Relaxed surfaces of TlV8S2Se14 (P2/m)

Miller indices refer to the conventional cell with roughly a = 11.9 Å, b = 6.8 Å, c = 9.2 Å, beta = 122.4°. A slab's termination, or an adsorbate's site, needn't be the most stable one. Unless it was free, the lattice is the bulk crystal's, which may come from another functional.

A (001) slab (4 S, 28 Se, 2 Tl and 16 V atoms, net moment 19 μB), relaxed in r2SCAN with the first 17 atoms held:
50
Lattice="6.8072 0 0 0 11.9978 0 0 0 27.9201" pbc="T T F"
V 0 1.774 11.13
V 3.404 7.679 11.085
V 1.828 4.918 11.191
V 4.979 4.918 11.191
V 1.647 10.917 11.191
V 5.16 10.917 11.191
V 3.404 2.157 11.297
V 0 8.062 11.252
S 0 5.971 12.382
Se 3.404 0 12.638
Se 1.755 8.911 12.695
Se 5.052 8.911 12.695
Se 1.665 2.951 12.762
Se 5.142 2.951 12.762
Se 3.404 5.91 12.818
Se 0 11.909 12.781
Tl 0 7.377 15.102
Tl 0 2.396 7.574
Se 3.404 3.927 9.565
Se 1.665 6.888 9.624
Se 5.142 6.888 9.624
Se 0 9.919 9.603
Se 1.769 0.916 9.676
Se 5.038 0.916 9.676
Se 3.404 9.829 9.759
S 0 3.877 9.981
Se 0 2.814 17.31
Se 3.404 8.891 17.333
Se 1.712 11.877 17.315
Se 5.095 11.877 17.315
Se 3.404 2.854 17.387
Se 1.745 5.862 17.469
Se 5.062 5.862 17.469
S 0 8.89 17.767
V 0 0.731 18.906
V 3.404 0.909 18.905
V 1.602 3.687 18.934
V 5.206 3.687 18.934
V 0 6.776 18.866
V 1.798 10.024 18.884
V 5.009 10.024 18.884
V 3.404 7.146 19.055
Se 3.404 4.906 20.246
S 0 10.889 20.262
Se 1.684 1.837 20.469
Se 5.123 1.837 20.469
Se 0 4.858 20.468
Se 1.682 7.94 20.476
Se 5.125 7.94 20.476
Se 3.404 10.929 20.507

A (101) slab (6 S, 42 Se, 3 Tl and 24 V atoms, net moment 28 μB), relaxed in r2SCAN with the first 37 atoms held:
75
Lattice="6.8072 0 0 0 18.6366 0 0 0 30.428" pbc="T T F"
Se 3.404 17.077 11.885
V 0 12.614 12.089
V 3.404 13.032 12.08
Se 0 8.481 12.316
Se 3.404 8.46 12.484
Se 1.665 14.368 13.077
Se 5.142 14.368 13.077
Tl 0 0.73 13.343
V 1.647 10.049 13.343
V 5.16 10.049 13.343
Se 1.665 5.729 13.609
Se 5.142 5.729 13.609
Se 3.404 11.637 14.202
Se 0 11.617 14.37
V 3.404 7.065 14.605
V 0 7.483 14.596
Se 3.404 3.021 14.8
S 0 3.148 15.222
Se 1.755 8.859 15.55
Se 5.052 8.859 15.55
V 1.828 4.604 15.861
V 4.979 4.604 15.861
Se 1.755 0.348 16.172
Se 5.052 0.348 16.172
S 0 6.06 16.499
Se 3.404 6.187 16.921
V 0 1.724 17.125
V 3.404 2.142 17.116
Se 0 16.227 17.351
Se 3.404 16.207 17.519
Se 1.665 3.478 18.112
Se 5.142 3.478 18.112
Tl 0 8.477 18.378
V 1.647 17.795 18.378
V 5.16 17.795 18.378
Se 1.665 13.476 18.645
Se 5.142 13.476 18.645
Se 0 0.556 7.223
Se 3.404 0.625 7.296
Se 3.404 3.637 8.269
V 1.6 2.017 8.353
V 5.207 2.017 8.353
Se 0 3.786 8.369
Se 1.711 16.538 8.516
Se 5.097 16.538 8.516
Tl 0 11.672 8.579
V 0 17.958 9.585
V 3.404 18.007 9.578
Se 3.404 13.893 9.779
S 0 14.045 10.168
Se 1.693 1.07 10.475
Se 5.115 1.07 10.475
V 1.824 15.521 10.779
V 4.983 15.521 10.779
Se 1.766 11.223 11.128
Se 5.041 11.223 11.128
S 0 16.889 11.597
Se 3.404 0.744 19.24
Se 0 0.722 19.403
V 3.404 14.855 19.644
Se 3.404 10.823 19.674
V 0 15.219 19.668
S 0 11.017 19.976
Se 1.742 16.606 20.589
Se 5.065 16.606 20.589
V 1.81 12.412 20.878
V 4.998 12.412 20.878
Se 1.664 8.099 21.487
Se 5.143 8.099 21.487
S 0 13.807 21.582
V 3.404 9.732 21.73
V 0 9.869 21.82
Se 3.404 13.925 21.96
Se 1.729 11.06 23.06
Se 5.078 11.06 23.06

A (001) slab with H added as an adsorbate (1 H, 4 S, 28 Se, 2 Tl and 16 V atoms, net moment 20.2 μB), relaxed in r2SCAN with the first 33 atoms held:
51
Lattice="11.9978 0 0 0 13.6145 0 0 0 22.3821" pbc="T T F"
Tl 2.423 0 6.291
Se 3.926 3.404 8.314
Se 3.926 10.211 8.314
Se 9.925 0 8.351
Se 6.885 1.665 8.37
Se 0.925 1.755 8.437
Se 0.925 5.052 8.437
Se 6.885 5.142 8.37
Se 9.925 6.807 8.351
Se 6.885 8.472 8.37
Se 0.925 8.562 8.437
Se 0.925 11.859 8.437
Se 6.885 11.95 8.37
Se 9.836 3.404 8.494
Se 9.836 10.211 8.494
S 3.864 0 8.75
S 3.864 6.807 8.75
V 7.679 3.404 9.835
V 7.679 10.211 9.835
V 1.774 0 9.88
V 10.917 1.647 9.941
V 4.918 1.828 9.941
V 4.918 4.979 9.941
V 10.917 5.16 9.941
V 1.774 6.807 9.88
V 10.917 8.454 9.941
V 4.918 8.636 9.941
V 4.918 11.786 9.941
V 10.917 11.968 9.941
V 8.062 0 10.002
V 2.157 3.404 10.047
V 8.062 6.807 10.002
V 2.157 10.211 10.047
S 5.956 0 11.12
S 5.961 6.807 11.155
Se 8.913 1.74 11.447
Se 0.005 3.394 11.373
Se 0.005 10.22 11.373
Se 8.913 11.874 11.447
Se 11.904 0 11.529
Se 2.946 1.664 11.51
Se 8.921 5.03 11.458
Se 2.946 5.139 11.508
Se 11.913 6.807 11.531
Se 2.946 8.476 11.508
Se 8.921 8.585 11.458
Se 2.946 11.95 11.51
Se 5.911 3.407 11.566
Se 5.911 10.207 11.566
H 5.965 0 12.465
Tl 7.461 6.807 13.58

A (001) slab with OH added as an adsorbate (1 H, 1 O, 4 S, 28 Se, 2 Tl and 16 V atoms, net moment 20.2 μB), relaxed in r2SCAN with the first 33 atoms held:
52
Lattice="11.9978 0 0 0 13.6145 0 0 0 22.3821" pbc="T T F"
Tl 2.423 0 6.291
Se 3.926 3.404 8.314
Se 3.926 10.211 8.314
Se 9.925 0 8.351
Se 6.885 1.665 8.37
Se 0.925 1.755 8.437
Se 0.925 5.052 8.437
Se 6.885 5.142 8.37
Se 9.925 6.807 8.351
Se 6.885 8.472 8.37
Se 0.925 8.562 8.437
Se 0.925 11.859 8.437
Se 6.885 11.95 8.37
Se 9.836 3.404 8.494
Se 9.836 10.211 8.494
S 3.864 0 8.75
S 3.864 6.807 8.75
V 7.679 3.404 9.835
V 7.679 10.211 9.835
V 1.774 0 9.88
V 10.917 1.647 9.941
V 4.918 1.828 9.941
V 4.918 4.979 9.941
V 10.917 5.16 9.941
V 1.774 6.807 9.88
V 10.917 8.454 9.941
V 4.918 8.636 9.941
V 4.918 11.786 9.941
V 10.917 11.968 9.941
V 8.062 0 10.002
V 2.157 3.404 10.047
V 8.062 6.807 10.002
V 2.157 10.211 10.047
S 5.962 0.001 11.067
S 5.962 6.807 11.158
Se 8.903 1.733 11.446
Se 0.004 3.393 11.375
Se 0.004 10.222 11.375
Se 8.903 11.881 11.446
Se 11.901 0 11.529
Se 2.956 1.658 11.514
Se 8.92 5.029 11.457
Se 2.947 5.138 11.508
Se 11.912 6.807 11.531
Se 2.947 8.476 11.509
Se 8.921 8.586 11.457
Se 2.957 11.958 11.514
Se 5.912 3.398 11.566
Se 5.912 10.216 11.565
O 6.011 0.013 12.716
H 5.087 13.6 13.015
Tl 7.471 6.809 13.588

A (001) slab (4 S, 28 Se, 2 Tl and 16 V atoms, net moment 19.4 μB), relaxed in r2SCAN with the first 33 atoms held:
50
Lattice="11.9978 0 0 0 13.6145 0 0 0 22.3821" pbc="T T F"
Tl 2.423 0 6.291
Se 3.926 3.404 8.314
Se 3.926 10.211 8.314
Se 9.925 0 8.351
Se 6.885 1.665 8.37
Se 0.925 1.755 8.437
Se 0.925 5.052 8.437
Se 6.885 5.142 8.37
Se 9.925 6.807 8.351
Se 6.885 8.472 8.37
Se 0.925 8.562 8.437
Se 0.925 11.859 8.437
Se 6.885 11.95 8.37
Se 9.836 3.404 8.494
Se 9.836 10.211 8.494
S 3.864 0 8.75
S 3.864 6.807 8.75
V 7.679 3.404 9.835
V 7.679 10.211 9.835
V 1.774 0 9.88
V 10.917 1.647 9.941
V 4.918 1.828 9.941
V 4.918 4.979 9.941
V 10.917 5.16 9.941
V 1.774 6.807 9.88
V 10.917 8.454 9.941
V 4.918 8.636 9.941
V 4.918 11.786 9.941
V 10.917 11.968 9.941
V 8.062 0 10.002
V 2.157 3.404 10.047
V 8.062 6.807 10.002
V 2.157 10.211 10.047
S 5.977 0.001 11.131
S 5.964 6.807 11.156
Se 8.904 1.735 11.433
Se 11.996 3.391 11.385
Se 11.996 10.223 11.385
Se 8.905 11.879 11.432
Se 11.902 0 11.529
Se 2.955 1.66 11.509
Se 8.917 5.032 11.456
Se 2.947 5.136 11.51
Se 11.912 6.807 11.53
Se 2.947 8.478 11.511
Se 8.917 8.583 11.456
Se 2.955 11.955 11.51
Se 5.911 3.401 11.564
Se 5.911 10.214 11.564
Tl 7.434 6.809 13.59
